Relaxed structures from a DFT study of CH2CHCH adsorbed on Si-terminated NiSi2(111)

They can include metastable forms and reference structures, such as a clean host or a free molecule. Learned potentials proposed many of the starting structures, and made any amorphous part.

A slab (C3H4Ni36Si72), relaxed in rev-vdW-DF2 with the first 54 atoms held:
115
Lattice="11.5344 0 0 -5.7672 9.9891 0 0 0 27.5" pbc="T T F"
Si 0 2.22 6
Si 3.845 2.22 6
Si 7.69 2.22 6
Si -1.922 5.55 6
Si 1.922 5.55 6
Si 5.767 5.55 6
Si -3.845 8.879 6
Si 0 8.879 6
Si 3.845 8.879 6
Ni 1.922 1.11 6.785
Ni 5.767 1.11 6.785
Ni 9.612 1.11 6.785
Ni 0 4.44 6.785
Ni 3.845 4.44 6.785
Ni 7.69 4.44 6.785
Ni -1.922 7.769 6.785
Ni 1.922 7.769 6.785
Ni 5.767 7.769 6.785
Si 0 0 7.57
Si 3.845 0 7.57
Si 7.69 0 7.57
Si -1.922 3.33 7.57
Si 1.922 3.33 7.57
Si 5.767 3.33 7.57
Si -3.845 6.659 7.57
Si 0 6.659 7.57
Si 3.845 6.659 7.57
Si 1.922 1.11 9.139
Si 5.767 1.11 9.139
Si 9.612 1.11 9.139
Si 0 4.44 9.139
Si 3.845 4.44 9.139
Si 7.69 4.44 9.139
Si -1.922 7.769 9.139
Si 1.922 7.769 9.139
Si 5.767 7.769 9.139
Ni 0 0 9.924
Ni 3.845 0 9.924
Ni 7.69 0 9.924
Ni -1.922 3.33 9.924
Ni 1.922 3.33 9.924
Ni 5.767 3.33 9.924
Ni -3.845 6.659 9.924
Ni 0 6.659 9.924
Ni 3.845 6.659 9.924
Si 0 2.22 10.709
Si 3.845 2.22 10.709
Si 7.69 2.22 10.709
Si -1.922 5.55 10.709
Si 1.922 5.55 10.709
Si 5.767 5.55 10.709
Si -3.845 8.879 10.709
Si 0 8.879 10.709
Si 3.845 8.879 10.709
Si -1.902 3.303 12.267
Si 1.952 3.313 12.281
Si 5.795 3.314 12.278
Si -3.817 6.636 12.277
Si 0.033 6.64 12.277
Si 3.875 6.64 12.28
Si -5.733 9.97 12.272
Si -1.885 9.978 12.278
Si 1.961 9.98 12.267
Ni 0.02 2.196 13.049
Ni -1.896 5.505 13.047
Ni 0.056 8.876 13.043
Ni 3.88 2.202 13.064
Ni 7.712 2.201 13.08
Ni 1.951 5.533 13.064
Ni 5.802 5.53 13.066
Ni -3.81 8.86 13.064
Ni 3.883 8.869 13.055
Si -1.87 7.741 13.744
Si 1.952 1.098 13.826
Si 5.801 7.748 13.842
Si 5.793 1.089 13.883
Si 9.637 1.093 13.863
Si 0.035 4.409 13.851
Si 3.879 4.421 13.863
Si 7.719 4.42 13.873
Si 1.97 7.753 13.852
Si 0.036 2.182 15.431
Si -1.868 5.491 15.444
Si 0.091 8.851 15.439
Si 3.912 8.862 15.439
Si 3.89 2.192 15.478
Si 7.705 2.2 15.466
Si 1.971 5.52 15.452
Si 5.814 5.522 15.476
Si -3.767 8.841 15.458
Ni -1.798 7.703 15.972
Ni 1.957 1.085 16.105
Ni 5.833 7.75 16.134
Ni 5.783 1.065 16.199
Ni 9.635 1.093 16.172
Ni 0.057 4.387 16.159
Ni 3.889 4.415 16.168
Ni 7.727 4.429 16.183
Ni 2.012 7.743 16.16
Si -1.885 3.317 16.887
Si 1.968 3.28 16.887
Si 5.811 3.299 16.926
Si 0.049 6.638 16.876
Si 3.921 6.641 16.889
Si -3.717 6.715 16.917
Si -1.928 9.846 16.923
Si -5.721 9.965 16.889
Si 1.949 9.958 16.893
C -2.349 9.483 18.718
C -3.374 7.053 18.776
H -2.603 6.304 19.059
H 7.251 6.755 19.328
C -2.929 8.405 19.29
H 3.643 0.326 19.4
H -3.109 8.491 20.372

A slab (C3H4Ni36Si72), relaxed in rev-vdW-DF2 with the first 54 atoms held:
115
Lattice="11.5344 0 0 -5.7672 9.9891 0 0 0 27.5" pbc="T T F"
Si 0 2.22 6
Si 3.845 2.22 6
Si 7.69 2.22 6
Si -1.922 5.55 6
Si 1.922 5.55 6
Si 5.767 5.55 6
Si -3.845 8.879 6
Si 0 8.879 6
Si 3.845 8.879 6
Ni 1.922 1.11 6.785
Ni 5.767 1.11 6.785
Ni 9.612 1.11 6.785
Ni 0 4.44 6.785
Ni 3.845 4.44 6.785
Ni 7.69 4.44 6.785
Ni -1.922 7.769 6.785
Ni 1.922 7.769 6.785
Ni 5.767 7.769 6.785
Si 0 0 7.57
Si 3.845 0 7.57
Si 7.69 0 7.57
Si -1.922 3.33 7.57
Si 1.922 3.33 7.57
Si 5.767 3.33 7.57
Si -3.845 6.659 7.57
Si 0 6.659 7.57
Si 3.845 6.659 7.57
Si 1.922 1.11 9.139
Si 5.767 1.11 9.139
Si 9.612 1.11 9.139
Si 0 4.44 9.139
Si 3.845 4.44 9.139
Si 7.69 4.44 9.139
Si -1.922 7.769 9.139
Si 1.922 7.769 9.139
Si 5.767 7.769 9.139
Ni 0 0 9.924
Ni 3.845 0 9.924
Ni 7.69 0 9.924
Ni -1.922 3.33 9.924
Ni 1.922 3.33 9.924
Ni 5.767 3.33 9.924
Ni -3.845 6.659 9.924
Ni 0 6.659 9.924
Ni 3.845 6.659 9.924
Si 0 2.22 10.709
Si 3.845 2.22 10.709
Si 7.69 2.22 10.709
Si -1.922 5.55 10.709
Si 1.922 5.55 10.709
Si 5.767 5.55 10.709
Si -3.845 8.879 10.709
Si 0 8.879 10.709
Si 3.845 8.879 10.709
Si -1.888 3.34 12.269
Si 1.948 3.322 12.27
Si 5.811 3.328 12.274
Si -3.812 6.638 12.286
Si 0.019 6.632 12.281
Si 3.876 6.64 12.288
Si -5.738 9.97 12.276
Si -1.888 9.959 12.272
Si 1.959 9.969 12.277
Ni 0.022 2.216 13.032
Ni 3.88 2.21 13.035
Ni 7.745 2.224 13.032
Ni -3.802 8.859 13.049
Ni -1.898 5.54 13.13
Ni 1.946 5.524 13.066
Ni 5.803 5.525 13.078
Ni 0.029 8.842 13.052
Ni 3.878 8.863 13.059
Si 5.819 1.092 13.735
Si 1.947 1.094 13.787
Si 9.65 1.097 13.845
Si 0.031 4.422 13.902
Si 3.875 4.432 13.858
Si 7.715 4.417 13.926
Si 1.959 7.74 13.861
Si -1.89 7.769 13.926
Si 5.812 7.753 13.855
Si 0.013 2.184 15.403
Si 3.929 2.184 15.369
Si 7.791 2.204 15.424
Si 3.899 8.847 15.44
Si -1.878 5.544 15.533
Si 1.969 5.499 15.468
Si 5.823 5.515 15.496
Si 0.06 8.827 15.46
Si -3.782 8.868 15.463
Ni 5.897 1.058 15.958
Ni 1.968 1.115 16.053
Ni 5.835 7.754 16.149
Ni 9.677 1.068 16.16
Ni 0.062 4.393 16.227
Ni 3.91 4.409 16.157
Ni 1.98 7.713 16.164
Ni 7.717 4.392 16.263
Ni -1.871 7.809 16.264
Si 0.091 0.003 16.886
Si -1.867 3.276 16.925
Si 0.052 6.645 16.947
Si -3.796 6.652 16.94
Si 3.92 6.662 16.896
Si 1.969 9.961 16.87
Si 3.946 0.182 16.962
Si 5.74 3.148 16.984
Si 1.975 3.226 16.976
C 3.396 3.635 18.087
C 4.518 2.685 18.503
C 4.202 1.17 18.636
H 3.265 4.484 18.77
H 5.032 0.68 19.173
H 3.286 1.048 19.244
H 4.954 3.03 19.454

A slab (C3H4Ni36Si72), relaxed in rev-vdW-DF2 with the first 54 atoms held:
115
Lattice="11.5344 0 0 -5.7672 9.9891 0 0 0 27.5" pbc="T T F"
Si 0 2.22 6
Si 3.845 2.22 6
Si 7.69 2.22 6
Si -1.922 5.55 6
Si 1.922 5.55 6
Si 5.767 5.55 6
Si -3.845 8.879 6
Si 0 8.879 6
Si 3.845 8.879 6
Ni 1.922 1.11 6.785
Ni 5.767 1.11 6.785
Ni 9.612 1.11 6.785
Ni 0 4.44 6.785
Ni 3.845 4.44 6.785
Ni 7.69 4.44 6.785
Ni -1.922 7.769 6.785
Ni 1.922 7.769 6.785
Ni 5.767 7.769 6.785
Si 0 0 7.57
Si 3.845 0 7.57
Si 7.69 0 7.57
Si -1.922 3.33 7.57
Si 1.922 3.33 7.57
Si 5.767 3.33 7.57
Si -3.845 6.659 7.57
Si 0 6.659 7.57
Si 3.845 6.659 7.57
Si 1.922 1.11 9.139
Si 5.767 1.11 9.139
Si 9.612 1.11 9.139
Si 0 4.44 9.139
Si 3.845 4.44 9.139
Si 7.69 4.44 9.139
Si -1.922 7.769 9.139
Si 1.922 7.769 9.139
Si 5.767 7.769 9.139
Ni 0 0 9.924
Ni 3.845 0 9.924
Ni 7.69 0 9.924
Ni -1.922 3.33 9.924
Ni 1.922 3.33 9.924
Ni 5.767 3.33 9.924
Ni -3.845 6.659 9.924
Ni 0 6.659 9.924
Ni 3.845 6.659 9.924
Si 0 2.22 10.709
Si 3.845 2.22 10.709
Si 7.69 2.22 10.709
Si -1.922 5.55 10.709
Si 1.922 5.55 10.709
Si 5.767 5.55 10.709
Si -3.845 8.879 10.709
Si 0 8.879 10.709
Si 3.845 8.879 10.709
Si -1.874 3.306 12.268
Si 1.945 3.312 12.267
Si 5.802 3.312 12.276
Si -3.812 6.637 12.281
Si 0.033 6.643 12.273
Si 3.879 6.64 12.28
Si -5.734 9.964 12.278
Si -1.898 9.971 12.277
Si 1.963 9.97 12.277
Ni 3.857 2.211 13.043
Ni 7.751 2.207 13.048
Ni 0.043 2.187 13.079
Ni -1.876 5.519 13.05
Ni 1.948 5.528 13.056
Ni 5.802 5.523 13.063
Ni -3.81 8.858 13.065
Ni 0.035 8.86 13.065
Ni 3.878 8.859 13.065
Si 5.804 1.107 13.743
Si -1.888 7.737 13.828
Si 1.962 7.745 13.842
Si 1.968 1.078 13.882
Si 9.653 1.081 13.872
Si 0.04 4.406 13.863
Si 3.872 4.426 13.853
Si 7.737 4.423 13.853
Si 5.804 7.744 13.861
Si 3.881 2.215 15.44
Si 7.772 2.2 15.446
Si -1.85 5.504 15.433
Si 1.962 5.52 15.439
Si 0.067 2.148 15.466
Si 5.828 5.508 15.453
Si -3.786 8.835 15.477
Si 3.903 8.836 15.473
Si 0.052 8.868 15.458
Ni 5.821 1.154 15.971
Ni -1.86 7.716 16.108
Ni 1.965 7.739 16.134
Ni 2.01 1.047 16.199
Ni 9.662 1.049 16.182
Ni 0.062 4.372 16.173
Ni 3.881 4.433 16.162
Ni 7.767 4.418 16.161
Ni 5.824 7.721 16.166
Si -1.873 3.273 16.888
Si 1.994 3.273 16.894
Si 5.818 3.29 16.879
Si -3.768 6.631 16.889
Si 0.055 6.617 16.888
Si 3.88 6.641 16.887
Si -5.705 9.948 16.923
Si -1.739 9.96 16.921
Si 1.871 9.976 16.914
C -1.212 9.793 18.718
C 7.173 0.136 18.77
H 7.436 1.181 19.04
H 2.121 9.496 19.331
C 0.013 9.835 19.287
H -2.043 9.575 19.404
H 0.028 9.644 20.369
